Crystal record: Fr2Rb4IBr5 (C2/m)

This crystal was built from FrRb2Br3 (P-3m1; itself a constructed crystal) by replacing 16.7% of the Br by I in an ordered pattern.

Method
Our DFT code relaxed the cell in r2SCAN, with our DFT code's soft PAW datasets, plane waves to 500 eV, Gaussian smearing of 0.02 eV. That geometry also served for the hybrid HSE06 (VASP). A copy was also relaxed with PBEsol (our DFT code).

Computing times, on virtual CPUs of a shared AMD EPYC server
Method | k-points | One run
r2SCAN (our DFT code) | 5×5×5 | 2.8 min on 2 CPUs
PBEsol (our DFT code) | 5×5×5 | 73 s on 2 CPUs
r2SCAN+SOC (our DFT code) | 5×5×5 | 97 s on 6 CPUs
HSE06 (VASP) | 3×3×3 | not given
DD-RSH-CAM+SOC (our DFT code) | 3×3×3 | 13 min on 12 CPUs
One run is the wall time to compute the 12-atom cell from scratch, at fixed geometry with those k-points, plus any analysis of its bands, orbitals and charges, which differs between methods. One run of DD-RSH-CAM+SOC (our DFT code) leaves out the run for its permittivity.

Spin-orbit coupling is left out of the properties listed below, though the crystal holds I. The formation energy's elemental references include the Br2 molecule and the I2 molecule.

Properties
Property | r2SCAN | HSE06 | PBEsol
Band gap (eV) | 4.23 | 4.71 | 3.68
Formation energy (eV/atom) | −2.023 | n/a | −1.802
Volume per atom (Å³) | 46.36 | n/a | 44.42
Mean static permittivity | 5.1 | n/a | 5.7

In r2SCAN the gap is direct in this ordered cell; the valence edge is mainly I p. The hybrid DD-RSH-CAM+SOC in our DFT code disagrees on the band gap, giving 6.39 eV.

Stability
At 0 K, r2SCAN finds no imaginary vibration at the zone centre. Its r2SCAN energy of mixing from FrRb2Br3 and FrRb2I3 in the P-3m1 structure is +3 meV/atom.

Structure
The crystal is monoclinic (C2/m). Its primitive cell in extended XYZ format, in Å:
12
Lattice="-5.0645 0 0 0 8.7815 0.0015 2.5323 -4.3928 -12.5085" pbc="T T T"
I -2.532 4.39 -6.253
Br 0 -0.001 -6.254
Br -2.532 7.338 -2.217
Br 0 2.903 -2.326
Br 0 -2.905 -10.182
Br -2.532 1.441 -10.29
Rb -2.532 -1.378 -8.275
Rb 0 2.838 -8.362
Rb 0 5.942 -4.144
Rb -2.532 1.376 -4.233
Fr -2.532 -4.344 -12.463
Fr -2.532 4.342 -0.045